Relaxed surfaces of Mo3Os (Pm-3n)

Miller indices refer to the conventional cell with roughly a = 5.0 Å. A slab's termination, or an adsorbate's site, needn't be the most stable one. Unless it was free, the lattice is the bulk crystal's, which may come from another functional.

A (100) slab (18 Mo and 6 Os atoms), relaxed in r2SCAN with the first 8 atoms held:
24
Lattice="4.9695 0 0 0 4.9695 0 0 0 28.2462" pbc="T T F"
Os 0 0 12.26
Mo 2.485 1.242 12.26
Mo 2.485 3.727 12.26
Mo 0 2.485 13.502
Mo 1.242 0 14.744
Mo 3.727 0 14.744
Os 2.485 2.485 14.744
Mo 0 2.485 15.987
Os 0 0 7.501
Mo 2.485 1.261 7.456
Mo 2.485 3.708 7.456
Mo 0 2.485 8.32
Mo 1.25 0 9.818
Mo 3.719 0 9.818
Os 2.485 2.485 9.763
Mo 0 2.485 10.943
Os 0 0 17.249
Mo 2.485 1.24 17.222
Mo 2.485 3.729 17.222
Mo 0 2.485 18.497
Mo 1.256 0 19.663
Mo 3.713 0 19.663
Os 2.485 2.485 19.77
Mo 0 2.485 20.815

A (100) slab (36 Mo and 12 Os atoms), relaxed in r2SCAN:
48
Lattice="7.028 0 0 0 7.028 0 0 0 29.4886" pbc="T T F"
Mo 1.757 1.757 7.477
Os 3.47 0.044 8.634
Mo 6.116 0.857 8.64
Mo 4.426 2.657 8.64
Os 0.044 3.47 8.634
Mo 2.657 4.426 8.64
Mo 0.857 6.116 8.64
Mo 5.271 5.271 9.523
Mo 1.757 1.757 9.782
Os 3.523 3.523 10.988
Os 7.019 7.019 10.988
Mo 4.396 0.886 11.052
Mo 6.146 2.628 11.052
Mo 0.886 4.396 11.052
Mo 2.628 6.146 11.052
Mo 5.271 5.271 12.143
Mo 1.757 1.757 12.321
Mo 6.15 0.871 13.508
Mo 4.392 2.643 13.508
Os 7.014 3.528 13.489
Mo 2.643 4.392 13.508
Mo 0.871 6.15 13.508
Os 3.528 7.014 13.489
Mo 5.271 5.271 14.708
Mo 1.757 1.757 14.781
Os 0.014 0.014 16
Mo 4.385 0.878 15.981
Mo 6.157 2.636 15.981
Os 3.5 3.5 16
Mo 0.878 4.385 15.981
Mo 2.636 6.157 15.981
Mo 5.271 5.271 17.167
Mo 1.757 1.757 17.345
Mo 6.142 0.882 18.436
Mo 4.4 2.632 18.436
Mo 2.632 4.4 18.436
Mo 0.882 6.142 18.436
Os 3.505 0.009 18.5
Os 0.009 3.505 18.5
Mo 5.271 5.271 19.706
Mo 1.757 1.757 19.966
Mo 4.371 0.912 20.849
Mo 6.171 2.602 20.849
Mo 0.912 4.371 20.849
Mo 2.602 6.171 20.849
Os 3.558 3.558 20.854
Os 6.984 6.984 20.854
Mo 5.271 5.271 22.012

A (110) slab (36 Mo and 12 Os atoms), relaxed in r2SCAN:
48
Lattice="4.9695 0 0 0 14.056 0 0 0 25.122" pbc="T T F"
Mo 1.242 12.294 7.527
Mo 3.727 12.294 7.527
Mo 0 0.864 8.205
Mo 2.485 9.686 8.192
Mo 2.485 2.491 8.387
Mo 0 8.059 8.381
Os 2.485 0.009 8.941
Os 0 10.53 8.938
Os 0 3.363 9.111
Os 2.485 7.214 9.115
Mo 2.485 4.499 9.812
Mo 0 6.084 9.834
Mo 2.485 11.345 9.981
Mo 0 13.242 9.976
Mo 1.247 1.768 10.838
Mo 3.722 1.768 10.838
Mo 1.232 8.774 10.851
Mo 3.738 8.774 10.851
Mo 0 4.409 11.645
Mo 2.485 6.142 11.673
Mo 0 11.386 11.672
Mo 2.485 13.191 11.663
Os 2.485 3.527 12.502
Os 0 0 12.561
Os 0 7.028 12.561
Os 2.485 10.529 12.62
Mo 0 2.67 13.45
Mo 2.485 7.914 13.449
Mo 2.485 0.865 13.459
Mo 0 9.647 13.477
Mo 1.232 5.282 14.271
Mo 3.738 5.282 14.271
Mo 1.247 12.288 14.284
Mo 3.722 12.288 14.284
Mo 0 0.814 15.146
Mo 2.485 2.711 15.141
Mo 0 7.972 15.288
Mo 2.485 9.557 15.31
Os 2.485 6.842 16.007
Os 0 10.693 16.011
Os 0 3.526 16.184
Os 2.485 14.047 16.181
Mo 0 5.997 16.741
Mo 2.485 11.565 16.735
Mo 2.485 4.37 16.93
Mo 0 13.192 16.917
Mo 1.242 1.762 17.595
Mo 3.727 1.762 17.595

A (210) slab (60 Mo and 20 Os atoms), relaxed in r2SCAN:
80
Lattice="4.9695 0 0 0 22.2244 0 0 0 25.6922" pbc="T T F"
Os 0 22.138 7.626
Mo 0 4.561 8.035
Mo 0 15.636 8.044
Mo 2.485 0.692 8.258
Os 2.485 3.363 8.433
Mo 2.485 11.868 8.406
Os 2.485 14.52 8.446
Mo 2.485 6.063 8.502
Mo 2.485 17.155 8.451
Mo 1.244 8.889 8.63
Mo 3.726 8.889 8.63
Mo 1.27 19.974 8.567
Mo 3.699 19.974 8.567
Mo 0 2.336 8.897
Mo 0 13.393 8.982
Os 0 6.712 9.391
Os 0 17.803 9.355
Mo 0 11.143 9.986
Mo 0 0.032 10.067
Mo 2.485 1.624 10.549
Os 2.485 10.035 10.62
Mo 2.485 12.729 10.603
Mo 2.485 18.299 10.636
Os 2.485 21.148 10.581
Mo 1.245 4.448 10.66
Mo 3.725 4.448 10.66
Mo 2.485 7.209 10.657
Mo 1.234 15.541 10.662
Mo 3.735 15.541 10.662
Mo 0 20.034 11.21
Mo 0 8.962 11.258
Os 0 2.228 11.686
Os 0 13.317 11.719
Mo 0 17.758 12.217
Mo 0 6.672 12.252
Mo 2.485 2.77 12.817
Os 2.485 5.556 12.846
Mo 1.242 11.124 12.849
Mo 3.728 11.124 12.849
Os 2.485 16.668 12.846
Mo 2.485 19.427 12.838
Mo 1.242 22.213 12.843
Mo 3.728 22.213 12.843
Mo 2.485 8.342 12.876
Mo 2.485 13.91 12.855
Mo 0 4.44 13.44
Mo 0 15.579 13.475
Os 0 8.884 14.006
Os 0 20.02 13.974
Mo 0 2.15 14.435
Mo 0 13.303 14.483
Mo 2.485 3.903 15.036
Mo 1.245 6.664 15.032
Mo 3.725 6.664 15.032
Mo 1.234 17.796 15.03
Mo 3.735 17.796 15.03
Os 2.485 1.077 15.072
Mo 2.485 9.489 15.143
Os 2.485 12.189 15.112
Mo 2.485 15.037 15.056
Mo 2.485 20.608 15.089
Mo 0 11.08 15.626
Mo 0 22.194 15.706
Os 0 4.401 16.301
Os 0 15.534 16.337
Mo 0 19.944 16.71
Mo 0 8.776 16.795
Mo 1.244 2.224 17.063
Mo 3.726 2.224 17.063
Mo 1.27 13.363 17.125
Mo 3.699 13.363 17.125
Mo 2.485 5.049 17.19
Mo 2.485 16.182 17.241
Os 2.485 18.817 17.246
Os 2.485 7.749 17.26
Mo 2.485 21.468 17.286
Mo 2.485 10.42 17.434
Mo 0 17.701 17.648
Mo 0 6.551 17.657
Os 0 11.198 18.066

A (111) slab (48 Mo and 16 Os atoms), relaxed in r2SCAN:
64
Lattice="7.028 0 0 0 12.1728 0 0 0 26.0567" pbc="T T F"
Os 0.005 12.156 7.619
Mo 2.791 0.269 8.208
Mo 5.349 2.247 8.214
Mo 6.409 6.582 8.207
Mo 1.753 8.395 8.229
Mo 5.916 9.589 8.187
Mo 2.385 3.443 8.282
Os 6.967 4.154 8.806
Os 3.548 10.065 8.844
Mo 5.243 0.048 9.343
Mo 0.944 1.53 9.328
Mo 4.31 4.579 9.328
Mo 1.804 6.19 9.349
Mo 4.437 7.463 9.36
Mo 0.837 10.599 9.355
Os 3.533 2.017 10.17
Os 7.005 8.124 10.202
Mo 6.159 2.498 10.906
Mo 1.784 4.103 10.867
Mo 6.11 5.546 10.91
Mo 2.671 8.588 10.91
Mo 5.311 10.168 10.937
Mo 2.597 11.683 10.916
Os 3.499 6.081 11.597
Os 0.016 12.171 11.581
Mo 4.402 0.502 12.298
Mo 1.752 2.033 12.286
Mo 4.381 3.555 12.272
Mo 0.889 6.603 12.279
Mo 5.258 8.1 12.289
Mo 0.887 9.642 12.315
Os 0.004 4.071 13.022
Os 3.51 10.13 13.034
Mo 2.627 4.56 13.742
Mo 6.14 1.527 13.758
Mo 5.284 6.102 13.768
Mo 2.625 7.599 13.778
Mo 6.161 10.647 13.785
Mo 1.762 12.168 13.771
Os 3.498 2.031 14.476
Os 0.015 8.121 14.46
Mo 0.917 2.519 15.14
Mo 5.231 4.034 15.12
Mo 0.843 5.614 15.147
Mo 4.432 8.655 15.147
Mo 1.73 10.099 15.19
Mo 4.383 11.703 15.151
Os 7.009 0.012 15.887
Os 3.537 6.077 15.855
Mo 2.57 0.499 16.729
Mo 5.299 1.981 16.714
Mo 2.677 3.603 16.702
Mo 6.105 6.739 16.696
Mo 1.71 8.012 16.707
Mo 6.231 9.623 16.729
Os 6.994 4.136 17.213
Os 3.575 10.048 17.251
Mo 0.723 1.76 17.849
Mo 1.761 5.807 17.827
Mo 4.133 7.62 17.85
Mo 1.129 10.758 17.774
Mo 5.193 11.954 17.842
Mo 4.626 4.613 17.87
Os 3.509 2.046 18.438

A (211) slab (36 Mo and 12 Os atoms), relaxed in r2SCAN:
48
Lattice="7.028 0 0 0 8.6075 0 0 0 25.7384" pbc="T T F"
Mo 2.501 3.711 7.557
Mo 4.527 8.015 7.557
Mo 1.656 0.561 7.833
Mo 5.372 4.865 7.833
Os 0 2.777 7.991
Os 0 7.081 7.991
Mo 4.269 2.218 8.271
Mo 2.759 6.521 8.271
Mo 6.091 0.769 9.285
Mo 0.937 5.073 9.285
Mo 1.779 2.066 9.808
Os 3.541 4.303 9.841
Mo 5.249 6.37 9.808
Os 3.487 8.607 9.841
Mo 6.172 3.613 10.331
Mo 0.856 7.917 10.331
Mo 4.391 2.151 11.329
Mo 2.637 6.455 11.329
Os 0.016 1.443 11.841
Os 7.012 5.747 11.841
Mo 1.752 3.585 11.862
Mo 5.276 7.889 11.862
Mo 2.643 0.721 12.399
Mo 4.385 5.024 12.399
Mo 6.157 3.583 13.34
Mo 0.871 7.887 13.34
Mo 5.266 0.719 13.876
Os 3.53 2.86 13.897
Mo 1.762 5.023 13.876
Os 3.498 7.164 13.897
Mo 0.877 2.153 14.409
Mo 6.151 6.457 14.409
Mo 2.658 0.691 15.408
Mo 4.37 4.994 15.408
Os 0.027 0.001 15.898
Mo 5.293 2.238 15.93
Os 7.001 4.305 15.898
Mo 1.735 6.541 15.93
Mo 2.577 3.535 16.454
Mo 4.451 7.838 16.454
Mo 0.755 2.086 17.467
Mo 6.273 6.39 17.467
Os 3.514 1.526 17.747
Os 3.514 5.83 17.747
Mo 5.17 3.743 17.906
Mo 1.858 8.046 17.906
Mo 6.015 0.593 18.182
Mo 1.013 4.896 18.182

A (310) slab (84 Mo and 28 Os atoms), relaxed in r2SCAN:
112
Lattice="4.9695 0 0 0 31.4301 0 0 0 25.5805" pbc="T T F"
Mo 1.248 29.118 7.616
Mo 3.722 29.118 7.616
Mo 2.485 16.37 7.745
Mo 2.485 0.474 7.802
Mo 0 4.308 7.888
Mo 0 20.123 7.886
Os 2.485 19.01 8.129
Os 2.485 3.107 8.155
Os 0 10.799 8.302
Mo 0 1.986 8.548
Mo 2.485 5.736 8.49
Mo 0 17.763 8.481
Mo 2.485 21.601 8.504
Os 0 26.784 8.458
Mo 1.27 8.531 8.943
Mo 3.699 8.531 8.943
Mo 2.485 11.513 9.043
Mo 1.264 24.391 9.064
Mo 3.705 24.391 9.064
Mo 0 15.428 9.217
Mo 2.485 27.073 9.185
Mo 0 31.061 9.257
Os 0 6.279 9.455
Os 2.485 14.164 9.464
Os 0 22.094 9.5
Os 2.485 29.822 9.776
Mo 0 13.083 9.885
Mo 2.485 16.934 9.993
Mo 2.485 1.095 10.095
Mo 0 28.777 10.268
Mo 1.237 3.88 10.486
Mo 3.733 3.88 10.486
Mo 1.234 19.668 10.458
Mo 3.736 19.668 10.458
Mo 0 10.63 10.715
Mo 2.485 6.618 10.793
Mo 2.485 22.377 10.843
Mo 0 26.372 10.979
Os 2.485 9.461 11.086
Os 0 17.315 11.194
Os 0 1.554 11.276
Os 2.485 25.193 11.305
Mo 2.485 12.145 11.422
Mo 0 8.262 11.568
Mo 0 23.988 11.681
Mo 2.485 27.883 11.699
Mo 1.254 14.936 11.886
Mo 3.715 14.936 11.886
Mo 1.24 30.67 12.118
Mo 3.729 30.67 12.118
Mo 0 5.878 12.294
Mo 0 21.598 12.329
Mo 2.485 17.712 12.399
Mo 2.485 1.984 12.463
Os 0 12.586 12.622
Os 2.485 4.715 12.79
Os 2.485 20.43 12.79
Os 0 28.273 12.958
Mo 2.485 7.445 13.117
Mo 2.485 23.148 13.181
Mo 0 3.551 13.286
Mo 0 19.261 13.251
Mo 1.24 10.19 13.463
Mo 3.729 10.19 13.463
Mo 1.254 25.923 13.695
Mo 3.715 25.923 13.695
Mo 2.485 12.976 13.881
Mo 0 16.871 13.9
Mo 0 1.167 14.012
Mo 2.485 28.714 14.158
Os 0 7.875 14.305
Os 2.485 15.666 14.276
Os 0 23.544 14.386
Os 2.485 31.398 14.495
Mo 0 14.487 14.601
Mo 2.485 18.482 14.737
Mo 2.485 2.811 14.787
Mo 0 30.229 14.866
Mo 1.237 5.55 15.094
Mo 3.733 5.55 15.094
Mo 1.234 21.191 15.123
Mo 3.736 21.191 15.123
Mo 0 12.082 15.313
Mo 2.485 8.334 15.485
Mo 2.485 23.925 15.588
Mo 0 27.776 15.695
Os 2.485 11.037 15.804
Os 0 3.15 16.125
Os 0 18.765 16.08
Os 2.485 26.695 16.117
Mo 0 9.798 16.323
Mo 2.485 13.787 16.396
Mo 0 25.431 16.364
Mo 1.264 16.468 16.516
Mo 3.705 16.468 16.516
Mo 2.485 29.346 16.537
Mo 1.27 0.898 16.638
Mo 3.699 0.898 16.638
Mo 0 7.443 17.033
Mo 2.485 3.693 17.091
Os 0 14.075 17.122
Mo 2.485 19.258 17.077
Mo 0 23.096 17.099
Os 0 30.061 17.278
Os 2.485 6.322 17.426
Os 2.485 21.849 17.452
Mo 0 5.121 17.693
Mo 0 20.736 17.695
Mo 2.485 8.955 17.778
Mo 2.485 24.489 17.836
Mo 1.248 11.741 17.964
Mo 3.722 11.741 17.964

A (321) slab (48 Mo and 16 Os atoms), relaxed in r2SCAN:
64
Lattice="8.6075 0 0 2.8692 10.7354 0 0 0 24.5412" pbc="T T F"
Mo 3.405 8.589 7.486
Mo 5.09 5.775 7.721
Mo 8.048 1.715 7.801
Mo 9.401 7.18 7.825
Os 9.881 10.017 7.839
Os 5.667 10.032 7.872
Mo 4.918 0.912 7.96
Mo 3.634 3.703 8.108
Mo 9.252 4.226 8.547
Mo 2.236 1.788 8.656
Mo 6.531 3.331 8.843
Os 2.788 6.134 8.833
Os 7.329 6.044 8.89
Mo 7.889 8.753 8.935
Mo 5.034 7.848 9.191
Mo 3.612 10.591 9.306
Mo 6.395 0.587 9.963
Mo 10.804 8.627 10.04
Os 4.303 2.304 10.271
Os 8.606 2.309 10.317
Mo 5.075 4.966 10.255
Mo 6.512 10.338 10.33
Mo 2.108 4.062 10.573
Mo 9.335 6.721 10.653
Mo 7.865 4.8 11.253
Mo 6.443 7.477 11.275
Mo 3.577 6.518 11.523
Mo 2.155 1.152 11.592
Os 4.302 9.218 11.596
Os 8.619 9.208 11.591
Mo 6.445 2.864 11.875
Mo 7.893 0.181 11.973
Mo 3.584 3.653 12.568
Mo 5.032 0.97 12.666
Mo 9.322 2.682 12.949
Os 1.436 5.351 12.945
Os 5.726 5.362 12.95
Mo 2.161 8.051 13.018
Mo 7.903 7.093 13.266
Mo 6.481 9.769 13.288
Mo 5.011 7.848 13.889
Mo 3.631 10.507 13.969
Os 2.87 1.525 14.224
Mo 7.834 4.231 14.212
Os 7.174 1.53 14.271
Mo 9.27 9.603 14.286
Mo 3.542 5.943 14.501
Mo 5.081 3.247 14.579
Mo 2.126 3.978 15.235
Mo 9.312 6.721 15.351
Mo 6.457 5.817 15.606
Mo 4.945 0.503 15.698
Os 2.95 8.436 15.708
Os 7.017 8.526 15.651
Mo 0.634 2.046 15.885
Mo 5.094 10.344 15.995
Mo 7.843 0.131 16.433
Mo 6.559 2.922 16.581
Mo 3.428 2.119 16.74
Os 8.679 4.538 16.669
Os 4.464 4.552 16.702
Mo 4.945 7.389 16.716
Mo 9.256 8.795 16.821
Mo 2.333 5.98 17.055

A (221) slab (84 Mo and 28 Os atoms), relaxed in r2SCAN:
112
Lattice="11.1122 0 0 -4.4449 13.3347 0 0 0 26.1756" pbc="T T F"
Mo 7.17 1.116 7.54
Mo 1.768 1.235 7.457
Os 4.385 1.601 7.601
Mo -3.55 11.815 7.989
Mo 10.064 0.722 8.15
Mo 3.415 4.016 8.154
Mo -1.319 5.047 8.15
Mo 7.63 7.412 8.301
Mo 1.086 10.838 8.29
Os 3.37 12.156 8.339
Os 5.554 5.598 8.379
Mo -1.244 12.519 8.574
Mo 1.074 5.851 8.677
Mo 0.688 2.911 8.828
Os 8.901 2.817 8.916
Mo 6.221 2.952 8.899
Mo -1.509 9.591 8.96
Mo 4.12 9.568 9.008
Os 6.742 9.624 9.03
Mo 1.02 13.33 9.341
Mo 3.248 6.649 9.397
Os -1.089 7.143 9.649
Mo 7.786 5.381 9.717
Mo 1.166 8.74 9.655
Mo 5.534 12.071 9.695
Os 1.115 0.393 9.842
Mo 3.315 2.12 9.794
Mo 5.492 7.402 10.177
Mo 7.704 0.719 10.269
Mo -0.538 4.389 10.571
Os 2.206 4.449 10.613
Mo 4.996 4.387 10.601
Mo 2.804 11.034 10.615
Mo -2.742 11.07 10.606
Os 0.021 11.105 10.643
Mo 10.004 1.472 10.993
Mo 7.78 8.093 11.048
Mo 3.342 0.178 11.44
Os 5.536 1.851 11.416
Mo 7.8 3.531 11.438
Mo 1.093 6.909 11.407
Os 3.327 8.528 11.418
Mo 5.567 10.221 11.464
Mo -1.089 8.891 11.8
Mo 1.105 2.229 11.858
Mo -1.649 5.933 12.217
Os 4.457 12.59 12.25
Mo 3.886 5.923 12.254
Os 6.658 5.924 12.253
Mo -3.901 12.585 12.282
Mo 1.684 12.598 12.268
Mo 3.319 2.978 12.721
Mo 1.112 9.623 12.671
Mo 7.809 1.646 13.098
Os -1.111 3.334 13.088
Mo 1.081 5.022 13.077
Mo 5.542 8.33 13.063
Os -3.334 10.001 13.088
Mo -1.097 11.672 13.112
Mo 5.571 3.689 13.455
Mo 3.333 10.379 13.504
Os 2.232 0.744 13.923
Mo 5.004 0.744 13.921
Os -0.012 7.412 13.926
Mo 2.761 7.404 13.907
Mo 8.346 7.417 13.894
Mo 10.538 0.734 13.959
Mo 7.784 4.438 14.317
Mo 5.534 11.111 14.375
Mo 1.09 3.137 14.738
Mo 5.548 6.489 14.736
Mo -1.122 9.781 14.712
Os 3.354 4.816 14.759
Os 1.118 11.474 14.758
Mo 3.351 13.093 14.769
Mo -3.335 11.909 15.128
Mo -1.114 5.195 15.182
Os 4.424 8.897 15.533
Os 6.684 2.218 15.563
Mo 3.894 2.28 15.575
Mo 9.428 2.278 15.604
Mo 7.187 8.932 15.569
Mo 1.641 8.968 15.561
Mo 1.186 5.949 15.907
Mo -1.047 12.6 15.999
Os 7.775 6.275 16.333
Mo 5.575 4.547 16.382
Mo 1.104 1.287 16.459
Mo -1.089 7.931 16.48
Mo 3.279 11.262 16.521
Os 5.534 12.859 16.527
Mo 5.641 0.018 16.778
Mo 3.425 6.672 16.835
Os -2.297 10.378 17.146
Mo 0.325 10.434 17.168
Mo 5.954 10.411 17.216
Mo 2.669 3.715 17.277
Mo 8.202 3.757 17.348
Os -0.011 3.85 17.259
Mo 7.816 0.816 17.498
Mo 5.689 7.483 17.601
Os 3.335 1.069 17.797
Os 1.075 7.846 17.837
Mo 3.359 9.164 17.885
Mo -3.185 12.59 17.874
Mo 10.209 1.621 18.025
Mo 5.475 2.651 18.022
Mo -1.174 5.945 18.025
Mo 7.995 8.187 18.187
Os 4.505 5.066 18.574
Mo 1.72 5.551 18.635
Mo 7.122 5.432 18.718
